Relaxed surfaces of BaSc6Se9 (P-31m)

Miller indices refer to the conventional cell with roughly a = 6.7 Å, c = 10.9 Å. A slab's termination, or an adsorbate's site, needn't be the most stable one. Unless it was free, the lattice is the bulk crystal's, which may come from another functional.

A (0001) slab with Sc6Se9 beyond the crystal's formula (BaSc12Se18), relaxed in r2SCAN:
31
Lattice="6.697 0 0 -3.3485 5.7998 0 0 0 32.99" pbc="T T F"
Se 2.232 0 7.886
Se -1.116 1.933 7.886
Se 2.233 3.867 7.886
Sc 4.463 0 9.224
Sc 1.117 1.934 9.224
Sc -2.232 3.865 9.224
Se 0 0 11.012
Se 3.348 1.933 11.014
Se 0 3.867 11.014
Sc 2.229 0 12.695
Sc -1.114 1.93 12.695
Sc 2.234 3.87 12.695
Se 4.45 0 14.142
Se 1.123 1.946 14.142
Se -2.225 3.854 14.142
Ba 0 0 16.495
Se 2.247 0 18.848
Se -1.123 1.946 18.848
Se 2.225 3.854 18.848
Sc 4.468 0 20.295
Sc 1.114 1.93 20.295
Sc -2.234 3.87 20.295
Se 0 0 21.978
Se 3.348 1.933 21.976
Se 0 3.867 21.976
Sc 2.234 0 23.766
Sc -1.117 1.934 23.766
Sc 2.232 3.865 23.766
Se 4.465 0 25.104
Se 1.116 1.933 25.104
Se -2.233 3.867 25.104
